Relaxed point defects in Mg2Cd2Te3Se (C2)

Each is one defect in a periodic cell, named by the atoms that it adds and removes. Nearby atoms may have rearranged, and its site needn't be the most stable one. Unless it was free, the lattice is the bulk crystal's, which may come from another functional.

Li in place of one Mg atom (Cd12LiMg11Se6Te18, charge +1), loosely relaxed in r2SCAN+rVV10:
48
Lattice="4.2583 -9.538 5.6968 4.2583 9.538 5.6968 -5.6999 0 11.3579" pbc="T T T"
Li 0.103 -0.01 1.938
Te 1.828 1.072 3.849
Te 1.43 -4.587 4.145
Te 4.113 4.75 5.699
Cd 2.167 -6.2 6.315
Cd 2.313 0.001 6.487
Cd 2.029 6.558 6.502
Te -0.021 -1.446 7.092
Mg -2.218 0.001 7.909
Mg 4.858 3.181 7.894
Mg 4.938 -3.289 8.054
Se 2.777 -4.622 8.47
Se 2.83 1.717 8.474
Se 2.732 8.013 8.553
Mg 0.823 -3.058 9.146
Mg 0.815 3.123 9.204
Te -1.427 1.694 9.932
Te -1.371 -4.569 9.989
Te 5.686 -1.453 9.954
Cd 3.027 -6.013 10.642
Cd 3.5 0.21 10.599
Cd 3.475 6.514 10.581
Te 1.3 -8 11.377
Te 1.381 -1.507 11.388
Te 1.407 4.777 11.383
Cd -0.721 6.491 12.12
Cd -0.762 -6.206 12.223
Cd -0.624 0.296 12.232
Te 4.201 -4.782 12.81
Te 4.287 1.718 12.836
Te -2.826 4.791 12.898
Te -2.939 -0.932 13.4
Mg 2.004 -3.192 13.518
Mg 2.152 3.268 13.586
Se -0.05 -4.556 14.191
Se -0.043 8.123 14.176
Se 0.203 1.779 14.278
Mg 5.028 -0.06 14.82
Mg -1.907 3.063 14.831
Mg -1.997 -3.092 15.025
Te 2.841 -1.554 15.562
Cd 0.428 6.218 15.882
Cd 0.675 -6.123 16.249
Cd 0.743 0.13 16.305
Te -1.394 -7.833 17
Te -1.236 -1.662 17.238
Te 1.353 1.679 18.549
Mg 2.21 0.051 20.609

Li in place of one Mg atom (Cd32LiMg31Se16Te48, charge -1), relaxed in r2SCAN+rVV10:
128
Lattice="17.0665 0 -5.6432 5.6999 12.7174 -11.3579 -5.6999 12.7174 11.3579" pbc="T T T"
Se 21.333 11.27 -14.167
Mg 19.347 12.69 -13.515
Te 17.087 11.223 -12.808
Cd 14.931 12.875 -12.114
Te 12.813 11.177 -11.341
Cd 17.797 9.691 -10.56
Cd 10.632 12.834 -10.553
Cd 17.805 16.044 -10.559
Te 15.619 8.043 -9.851
Te 15.62 14.406 -9.854
Te 8.454 11.272 -9.837
Mg 13.381 9.536 -9.162
Li 6.241 12.691 -9.16
Mg 13.38 15.891 -9.158
Se 11.374 8.077 -8.499
Se 18.489 11.258 -8.485
Se 11.373 14.442 -8.506
Se 18.484 17.616 -8.487
Mg 9.358 9.566 -7.892
Mg 16.478 6.348 -7.826
Mg 16.476 12.715 -7.831
Mg 9.333 15.867 -7.826
Mg 16.484 19.085 -7.818
Te 7.141 14.351 -7.214
Te 14.246 4.861 -7.122
Te 7.14 8.048 -7.144
Te 14.248 11.219 -7.129
Te 14.254 17.58 -7.138
Cd 4.953 9.734 -6.502
Cd 5.044 16.003 -6.48
Cd 12.086 6.515 -6.44
Cd 12.057 12.867 -6.447
Cd 12.086 19.233 -6.435
Te 9.959 4.811 -5.656
Te 2.859 7.982 -5.667
Te 9.951 11.158 -5.656
Te 2.853 14.352 -5.684
Te 9.967 17.53 -5.665
Te 17.067 20.712 -5.649
Cd 15.01 3.292 -4.897
Cd 7.832 6.529 -4.907
Cd 14.939 9.687 -4.877
Cd 7.819 12.918 -4.945
Cd 14.937 16.058 -4.877
Cd 7.828 19.22 -4.892
Cd 14.956 22.441 -4.826
Te 12.779 1.691 -4.174
Te 5.671 4.865 -4.191
Te 12.772 8.035 -4.172
Te 5.674 11.218 -4.201
Te 12.77 14.396 -4.181
Te 5.653 17.573 -4.202
Te 12.77 20.754 -4.184
Mg 10.557 3.171 -3.48
Mg 3.436 6.355 -3.494
Mg 10.539 9.536 -3.488
Mg 3.442 12.707 -3.516
Mg 10.535 15.892 -3.481
Mg 3.434 19.071 -3.497
Mg 10.543 22.247 -3.476
Se 8.534 1.726 -2.824
Se 1.428 4.902 -2.84
Se 15.639 4.886 -2.805
Se 8.53 8.078 -2.823
Se 15.635 11.255 -2.805
Se 8.53 14.43 -2.823
Se 15.639 17.62 -2.806
Se 8.524 20.794 -2.826
Mg 6.519 3.175 -2.16
Mg 6.522 9.545 -2.178
Mg 6.524 15.896 -2.174
Mg 6.516 22.252 -2.156
Mg 13.639 6.343 -2.149
Mg 13.623 12.713 -2.146
Mg 13.63 19.084 -2.145
Te 4.305 1.687 -1.464
Te 4.301 8.039 -1.467
Te 4.292 14.394 -1.474
Te 11.405 17.574 -1.452
Te 4.28 20.761 -1.477
Te 11.399 4.862 -1.449
Te 11.4 11.21 -1.448
Cd 2.082 3.301 -0.771
Cd 9.239 6.519 -0.758
Cd 2.13 9.689 -0.781
Cd 9.236 12.876 -0.757
Cd 2.131 16.058 -0.779
Cd 9.235 19.232 -0.758
Cd 2.147 22.462 -0.71
Te 0.04 1.593 0.049
Te 7.119 4.816 0.016
Te 0.005 7.985 0.004
Te 7.112 11.164 0.019
Te 0.003 14.348 0.001
Te 7.109 17.525 0.019
Cd 4.979 6.506 0.79
Cd 12.096 9.703 0.823
Cd 4.991 12.873 0.785
Cd 12.088 16.053 0.814
Cd 4.982 19.242 0.78
Te 2.83 4.857 1.477
Te 9.923 8.041 1.502
Te 2.815 11.218 1.484
Te 9.921 14.391 1.504
Te 2.811 17.582 1.488
Mg 0.591 6.328 2.182
Mg 7.7 9.541 2.21
Mg 0.583 12.712 2.184
Mg 7.698 15.894 2.205
Mg 0.58 19.094 2.181
Se 5.686 8.079 2.853
Se 12.784 11.259 2.885
Se 5.683 14.434 2.859
Mg 3.676 9.532 3.517
Mg 3.678 15.899 3.516
Mg 10.796 12.75 3.58
Te 1.444 8.036 4.204
Te 8.562 11.211 4.227
Te 1.446 14.399 4.21
Cd -0.723 9.689 4.906
Cd 6.411 12.874 4.932
Cd -0.724 16.059 4.907
Te -2.851 7.99 5.678
Te 4.265 11.17 5.697
Te -2.847 14.347 5.68
Cd 2.137 12.872 6.472
Te -0.04 11.222 7.166
Mg -2.273 12.719 7.882

One Mg vacancy (Cd16Mg15Se8Te24), relaxed in r2SCAN+rVV10:
63
Lattice="0 -12.7174 0 11.3666 0 5.7147 -5.6999 19.076 11.3579" pbc="T T T"
Te 0.069 -11.182 0.14
Te 2.81 -7.941 1.47
Te 2.574 -0.939 1.989
Mg 0.677 -6.355 2.229
Se -1.318 -1.368 2.799
Se 5.597 -4.567 2.87
Mg 3.717 -9.685 3.447
Mg 3.655 -3.014 3.638
Te 1.684 1.075 3.744
Te 1.436 -4.59 4.222
Cd -0.822 -2.933 4.812
Cd 6.307 -6.204 4.89
Cd -1.093 3.494 4.886
Cd 6.496 0.173 4.958
Te 4.202 -7.972 5.627
Te -2.822 7.96 5.689
Te 11.28 -4.714 5.786
Te 4.451 -1.593 5.855
Cd 9.329 -9.475 6.348
Cd 2.245 0.049 6.36
Cd 2.167 6.553 6.412
Cd 9.169 -2.911 6.629
Te -0.006 -1.487 7.132
Te 0.03 4.792 7.078
Te 7.065 -4.727 7.161
Te 7.107 1.723 7.21
Mg 4.833 3.164 7.841
Mg -2.191 0.01 7.928
Mg -2.176 6.349 7.868
Mg 4.875 -3.275 8.014
Se 2.804 1.689 8.448
Se 9.953 -7.807 8.454
Se -4.247 11.301 8.519
Se 2.797 8.031 8.556
Mg 7.986 -0.084 9.141
Mg 0.826 3.157 9.187
Mg 7.928 6.354 9.2
Mg 0.792 9.536 9.182
Te 5.665 4.865 9.883
Te -1.411 8.022 9.931
Te 5.721 -1.496 9.954
Te -1.445 1.756 9.999
Cd -3.821 15.899 10.285
Cd 3.534 0.163 10.545
Cd -3.701 9.619 10.539
Cd 3.483 6.493 10.648
Te 1.38 11.223 11.343
Te 8.479 1.566 11.403
Te 1.322 4.808 11.389
Cd 6.352 3.34 12.126
Cd 6.442 9.693 12.195
Cd -0.764 12.851 12.236
Cd -0.752 6.558 12.265
Te 4.202 1.683 12.835
Te 4.255 8.047 12.851
Mg 2.077 9.614 13.514
Mg 1.97 15.897 13.573
Se 7.077 4.965 14.172
Se 0.145 8.103 14.242
Mg 5.083 12.735 14.89
Mg 5.077 6.457 14.98
Te 2.837 11.281 15.584
Te 2.9 17.546 15.588

One Cd vacancy (Cd15Mg16Se8Te24), relaxed in r2SCAN+rVV10:
63
Lattice="0 -12.7174 0 11.3666 0 5.7147 -5.6999 19.076 11.3579" pbc="T T T"
Te 2.828 -7.949 1.455
Te 2.85 -1.486 1.498
Mg 0.535 -6.509 2.179
Mg 0.681 0.078 2.237
Se -1.357 -1.438 2.83
Se 5.69 -4.646 2.898
Se -1.399 4.806 2.932
Mg 3.548 -9.69 3.499
Mg 3.667 -3.176 3.526
Te 1.399 -4.699 4.184
Te 1.234 1.817 4.249
Cd -0.765 -3.005 4.936
Cd 6.363 0.156 4.947
Cd 6.417 -6.199 4.964
Te 11.352 -11.056 5.729
Te 4.254 -1.558 5.736
Te 4.275 4.74 5.687
Te -2.847 7.948 5.677
Te 11.329 -4.745 5.77
Te -2.596 2.039 6.012
Cd 2.659 -5.844 6.345
Cd 2.121 0.22 6.292
Cd 9.3 -9.234 6.526
Cd 9.217 -2.992 6.476
Te -0.72 4.055 6.667
Te -0.033 -1.452 7.148
Te 7.056 -4.644 7.216
Te 7.114 1.752 7.16
Mg -2.345 6.135 7.772
Mg 4.832 3.148 7.939
Mg 4.965 -3.007 8.003
Mg -2.229 0.006 8.016
Se 2.782 1.701 8.484
Se -4.268 11.255 8.53
Se 2.927 8.172 8.595
Mg 0.64 3.054 9.013
Mg 8.034 6.319 9.147
Mg 0.787 9.539 9.146
Mg 8.183 0.221 9.183
Te -1.376 7.898 9.754
Te 5.752 4.862 9.913
Te 5.917 -1.266 10.001
Te -1.451 14.345 10.088
Cd -3.527 9.595 10.53
Cd 3.535 0.188 10.556
Cd 3.56 6.458 10.606
Cd -3.63 16.034 10.657
Te 1.37 4.761 11.175
Te 1.442 11.152 11.333
Cd -0.68 6.5 12.11
Cd 6.435 9.697 12.161
Cd 6.313 3.442 12.271
Cd -0.682 12.775 12.275
Te 4.217 1.682 12.85
Te 4.226 8.064 12.814
Mg 1.975 9.523 13.536
Mg 1.954 15.909 13.458
Se -0.027 8.049 14.202
Se 6.961 4.918 14.367
Mg 4.982 6.434 14.934
Mg 5.078 12.726 14.908
Te 2.838 11.222 15.547
Te 2.793 17.567 15.542
